Relaxed crystal structures

MoAs2 (C2/m), relaxed in PBE:
{"group": "C2/m", "cell": {"a": 9.141, "b": 3.329, "c": 7.76, "beta": 119.14}, "sites": [["Mo", "4i", 0.1532, 0, 0.2012], ["As", "4i", 0.1466, 0, 0.5328], ["As", "4i", 0.4026, 0, 0.1064]]}

Ti4As3 (I-43d), relaxed in PBE:
{"group": "I-43d", "cell": {"a": 7.689}, "sites": [["Ti", "16c", 0.0749, 0.0749, 0.0749], ["As", "12a", 0.375, 0, 0.25]]}

ZrVAs (I4/mmm), relaxed in PBE:
{"group": "I4/mmm", "cell": {"a": 3.772, "c": 14.148}, "sites": [["V", "4c", 0, 0.5, 0], ["Zr", "4e", 0, 0, 0.3277], ["As", "4e", 0, 0, 0.127]]}

Li4Rh7As6 (Im-3m), relaxed in PBE:
{"group": "Im-3m", "cell": {"a": 8.022}, "sites": [["Li", "8c", 0.25, 0.25, 0.25], ["Rh", "2a", 0, 0, 0], ["Rh", "12d", 0.25, 0, 0.5], ["As", "12e", 0.3127, 0, 0]]}

Li4Ru7As6 (Im-3m), relaxed in PBE:
{"group": "Im-3m", "cell": {"a": 8.011}, "sites": [["Li", "8c", 0.25, 0.25, 0.25], ["Ru", "2a", 0, 0, 0], ["Ru", "12d", 0.25, 0, 0.5], ["As", "12e", 0.3071, 0, 0]]}

Mg4Ru7As6 (Im-3m), relaxed in PBE:
{"group": "Im-3m", "cell": {"a": 8.115}, "sites": [["Mg", "8c", 0.25, 0.25, 0.25], ["Ru", "2a", 0, 0, 0], ["Ru", "12d", 0.25, 0, 0.5], ["As", "12e", 0.3085, 0, 0]]}

VCoAs (Pnma), no spin, relaxed in PBE:
{"group": "Pnma", "cell": {"a": 6.032, "b": 3.673, "c": 6.923}, "sites": [["V", "4c", 0.03, 0.25, 0.672], ["Co", "4c", 0.1435, 0.25, 0.0586], ["As", "4c", 0.2628, 0.25, 0.3743]]}

VCoAs (Pnma), relaxed in PBE:
{"group": "Pnma", "cell": {"a": 6.014, "b": 3.723, "c": 6.912}, "sites": [["V", "4c", 0.0279, 0.25, 0.6778], ["Co", "4c", 0.1415, 0.25, 0.059], ["As", "4c", 0.2599, 0.25, 0.3762]]}

ZrTiAs (I4/mmm), relaxed in PBE:
{"group": "I4/mmm", "cell": {"a": 3.789, "c": 14.893}, "sites": [["Ti", "4c", 0, 0.5, 0], ["Zr", "4e", 0, 0, 0.321], ["As", "4e", 0, 0, 0.1294]]}

ScTiAs (I4/mmm), relaxed in PBE:
{"group": "I4/mmm", "cell": {"a": 3.825, "c": 14.753}, "sites": [["Ti", "4c", 0, 0.5, 0], ["Sc", "4e", 0, 0, 0.3233], ["As", "4e", 0, 0, 0.1321]]}

Sc2As (I4/mmm), relaxed in PBE:
{"group": "I4/mmm", "cell": {"a": 3.996, "c": 15.035}, "sites": [["Sc", "4c", 0, 0.5, 0], ["Sc", "4e", 0, 0, 0.3214], ["As", "4e", 0, 0, 0.1372]]}

YScAs (I4/mmm), relaxed in PBE:
{"group": "I4/mmm", "cell": {"a": 4.154, "c": 15.603}, "sites": [["Sc", "4c", 0, 0.5, 0], ["Y", "4e", 0, 0, 0.322], ["As", "4e", 0, 0, 0.129]]}

Sc3TiAs2 (P4/mmm), relaxed in PBE:
{"group": "P4/mmm", "cell": {"a": 3.902, "c": 14.908}, "sites": [["Ti", "2f", 0, 0.5, 0], ["Sc", "2e", 0, 0.5, 0.5], ["Sc", "2h", 0.5, 0.5, 0.1712], ["Sc", "2g", 0, 0, 0.3163], ["As", "2g", 0, 0, 0.1293], ["As", "2h", 0.5, 0.5, 0.3594]]}
